Relaxed structures: P4/mmm MnIr(110) on F-43m BeTe(110)

3 cells of MnIr(110) on 2 of BeTe(110), with [1-10] along [1-10]; the film is strained by +4.6% and +3.5% in the plane and −4.4% along its normal. The learned potential PET-MAD placed the film on the substrate, for up to three pairs of terminations. DFT then relaxed up to 6 Å on each side of the interface, with the rest of the substrate held and the rest of the film rigid, and the same atoms of each slab alone.

The strained slab of P4/mmm MnIr(110) alone (18 Ir and 18 Mn atoms), relaxed in r2SCAN+rVV10:
36
Lattice="3.9915 0 0 0 11.2897 0 0 0 22.4" pbc="T T F"
Mn 2.962 0.511 6.482
Mn 2.962 4.274 6.482
Mn 2.962 8.037 6.482
Ir 0.959 2.393 6.629
Ir 0.959 6.156 6.629
Ir 0.959 9.919 6.629
Mn 0.959 0.511 8.39
Ir 2.955 2.393 8.357
Mn 0.959 4.274 8.39
Ir 2.955 6.156 8.357
Mn 0.959 8.038 8.39
Ir 2.955 9.919 8.357
Mn 2.955 0.511 10.248
Mn 2.955 4.274 10.248
Mn 2.955 8.037 10.248
Ir 0.96 2.393 10.255
Ir 0.96 6.156 10.255
Ir 0.96 9.919 10.255
Mn 0.96 0.511 12.122
Ir 2.955 2.393 12.122
Mn 0.96 4.274 12.122
Ir 2.955 6.156 12.122
Mn 0.96 8.038 12.122
Ir 2.955 9.919 12.122
Mn 2.955 0.511 13.966
Ir 0.96 2.393 13.966
Mn 2.955 4.274 13.966
Ir 0.96 6.156 13.966
Mn 2.955 8.038 13.966
Ir 0.96 9.919 13.966
Mn 0.96 0.511 15.81
Ir 2.955 2.393 15.81
Mn 0.96 4.274 15.81
Ir 2.955 6.156 15.81
Mn 0.96 8.038 15.81
Ir 2.955 9.919 15.81
